Relaxed structures: Fd-3m Ge(110) on I-42d CuGaSe2(110)

2 cells of Ge(110) on 1 of CuGaSe2(110), with [1-12] along [1-11]; the film is strained by −1.1% and −2.4% in the plane and +1.5% along its normal. The learned potential PET-MAD placed the film on the substrate, for up to three pairs of terminations. DFT then relaxed up to 6 Å on each side of the interface, with the rest of the substrate held and the rest of the film rigid, and the same atoms of each slab alone.

The interface (Cu12Ga12Ge44H4Se24), relaxed in r2SCAN+rVV10:
96
Lattice="6.7912 0 0 -2.1829 6.4309 0 0 0 60.48" pbc="T T F"
Se 3.39 2.473 7.424
Se -1.146 5.7 7.766
Ga 3.076 0.388 8.345
Cu 5.298 3.41 8.37
Cu 2.5 3.028 9.566
Ga 6.724 0.004 9.764
Se 0.098 2.423 9.779
Se 2.306 5.522 9.774
Se 3.437 2.401 11.71
Ga -1.067 3.226 11.734
Cu 1.205 6.423 11.72
Se -1.071 5.647 11.754
Cu 0 0 13.713
Se 0.021 2.399 13.728
Ga 2.304 3.215 13.713
Se 2.343 5.639 13.698
Ga 3.396 0 15.691
Se 3.435 2.424 15.706
Cu -1.091 3.215 15.691
Se -1.07 5.615 15.675
Ga 0 0 17.669
Se 0.039 2.424 17.653
Cu 2.304 3.215 17.669
Se 2.326 5.615 17.684
Cu 3.396 0 19.646
Se 3.417 2.399 19.631
Ga -1.091 3.215 19.646
Se -1.052 5.639 19.662
Cu 0 0 21.624
Se 0.021 2.399 21.64
Ga 2.304 3.215 21.624
Se 2.343 5.639 21.609
Ga 3.396 0 23.602
Se 3.435 2.424 23.617
Cu -1.091 3.215 23.602
Se -1.07 5.615 23.587
Se 0.035 2.424 25.579
Cu 2.301 3.216 25.575
Se 2.319 5.611 25.596
Ga 4.598 6.428 25.568
Se 3.399 2.391 27.538
Se -1.051 5.644 27.544
Ga 5.66 3.228 27.553
Cu 1.22 6.423 27.57
Se 0.09 2.323 29.513
Se 2.354 5.6 29.503
Cu 4.623 6.34 29.545
Ga 2.451 3.18 29.649
Ge -1.007 5.583 31.387
Ge 3.604 2.235 31.569
Ge 1.311 6.238 31.648
Ge -0.942 3.172 31.663
Ge 0.251 2.195 33.579
Ge 2.53 3.028 33.609
Ge 2.577 5.451 33.589
Ge -1.913 6.201 33.565
Ge 3.648 2.218 35.614
Ge -0.857 3.02 35.6
Ge -0.843 5.442 35.611
Ge 1.445 6.229 35.606
Ge 0.251 2.223 37.627
Ge 2.542 3.014 37.627
Ge 2.555 5.438 37.627
Ge -1.945 6.229 37.627
Ge 3.647 2.223 39.657
Ge -0.854 3.014 39.657
Ge -0.841 5.438 39.657
Ge 1.45 6.229 39.657
Ge 0.251 2.223 41.687
Ge 2.542 3.014 41.687
Ge 2.555 5.438 41.687
Ge -1.945 6.229 41.687
Ge 3.647 2.223 43.717
Ge -0.854 3.014 43.717
Ge -0.841 5.438 43.717
Ge 1.45 6.229 43.717
Ge 0.251 2.223 45.747
Ge 2.542 3.014 45.747
Ge 2.555 5.438 45.747
Ge -1.945 6.229 45.747
Ge 3.648 2.222 47.774
Ge -0.853 3.013 47.773
Ge -0.839 5.438 47.774
Ge 1.451 6.229 47.773
Ge 0.246 2.225 49.804
Ge 2.543 3.013 49.8
Ge 2.55 5.441 49.804
Ge -1.944 6.228 49.8
Ge 3.652 2.218 51.816
Ge -0.862 3.019 51.819
Ge -0.835 5.433 51.816
Ge 1.442 6.234 51.819
H -0.086 2.459 53.026
H 2.874 2.777 53.021
H 2.218 5.674 53.026
H -1.613 5.992 53.021

The strained slab of Fd-3m Ge(110) alone (Ge44H4), relaxed in r2SCAN+rVV10:
48
Lattice="6.7912 0 0 -2.1829 6.4309 0 0 0 35.84" pbc="T T F"
Ge 3.396 2.395 6.996
Ge -1.091 5.61 6.996
Ge 3.238 0.074 7.805
Ge 5.542 3.289 7.805
Ge 2.569 2.992 9.32
Ge -1.918 6.207 9.32
Ge 0.236 2.23 9.397
Ge 2.54 5.445 9.397
Ge 3.627 2.234 11.403
Ge -0.862 3.017 11.444
Ge -0.86 5.449 11.403
Ge 1.442 6.233 11.444
Ge 0.25 2.222 13.456
Ge 2.541 3.013 13.456
Ge 2.555 5.438 13.456
Ge -1.946 6.228 13.456
Ge 3.646 2.222 15.486
Ge -0.854 3.013 15.486
Ge -0.841 5.438 15.486
Ge 1.45 6.228 15.486
Ge 0.25 2.222 17.516
Ge 2.541 3.013 17.516
Ge 2.555 5.438 17.516
Ge -1.946 6.228 17.516
Ge 3.646 2.222 19.546
Ge -0.854 3.013 19.546
Ge -0.841 5.438 19.546
Ge 1.45 6.228 19.546
Ge 0.25 2.222 21.576
Ge 2.541 3.013 21.576
Ge 2.555 5.438 21.576
Ge -1.946 6.228 21.576
Ge 3.647 2.222 23.603
Ge -0.854 3.012 23.602
Ge -0.84 5.437 23.603
Ge 1.451 6.228 23.602
Ge 0.246 2.225 25.633
Ge 2.543 3.012 25.629
Ge 2.55 5.44 25.633
Ge -1.944 6.227 25.629
Ge 3.651 2.217 27.644
Ge -0.863 3.018 27.648
Ge -0.836 5.432 27.644
Ge 1.442 6.233 27.648
H 2.873 2.776 28.849
H -1.614 5.991 28.849
H -0.087 2.458 28.855
H 2.217 5.673 28.855
